Relaxed crystal structures

AgSbP2Se6 (R-3), relaxed in r2SCAN:
{"group": "R-3", "cell": {"a": 6.662, "c": 41.884}, "sites": [["Ag", "6c", 0, 0, 0.0885], ["Sb", "6c", 0, 0, 0.4149], ["P", "6c", 0, 0, 0.2233], ["P", "6c", 0, 0, 0.2773], ["Se", "18f", 0.3419, 0.028, 0.0413], ["Se", "18f", 0.3602, 0.3478, 0.1261]]}

AgSbP2S6 (R-3), relaxed in r2SCAN:
{"group": "R-3", "cell": {"a": 6.354, "c": 40.871}, "sites": [["Ag", "6c", 0, 0, 0.0866], ["Sb", "6c", 0, 0, 0.4159], ["P", "6c", 0, 0, 0.2224], ["P", "6c", 0, 0, 0.2773], ["S", "18f", 0.356, 0.0311, 0.0421], ["S", "18f", 0.3654, 0.3425, 0.1254]]}

LiSbP2Se6 (R-3), relaxed in r2SCAN:
{"group": "R-3", "cell": {"a": 6.595, "c": 41.913}, "sites": [["Li", "6c", 0, 0, 0.0844], ["Sb", "6c", 0, 0, 0.416], ["P", "6c", 0, 0, 0.2235], ["P", "6c", 0, 0, 0.2769], ["Se", "18f", 0.3372, 0.0258, 0.0417], ["Se", "18f", 0.3447, 0.326, 0.1252]]}

LiSbP2Se6 (P-31c), relaxed in r2SCAN:
{"group": "P-31c", "cell": {"a": 6.598, "c": 14}, "sites": [["Li", "2d", "2/3", "1/3", 0.25], ["Sb", "2a", 0, 0, 0.25], ["P", "4f", "1/3", "2/3", 0.1701], ["Se", "12i", 0.3471, 0.3553, 0.1249]]}

LiSbP2Se6 (P21), relaxed in r2SCAN:
{"group": "P2_1", "cell": {"a": 6.726, "b": 7.831, "c": 10.022, "beta": 93.43}, "sites": [["Li", "2a", 0.1736, -0.02, -0.0167], ["Sb", "2a", 0.3226, 0.7651, 0.4696], ["P", "2a", 0.2023, 0.3422, 0.299], ["P", "2a", 0.3269, 0.5542, 0.1747], ["Se", "2a", 0.0571, 0.7307, 0.8008], ["Se", "2a", 0.0899, 0.7443, 0.1794], ["Se", "2a", 0.1452, 0.4624, 0.4981], ["Se", "2a", 0.4141, 0.4496, -0.0077], ["Se", "2a", 0.4398, 0.1467, 0.3219], ["Se", "2a", 0.4168, 0.1432, 0.6913]]}
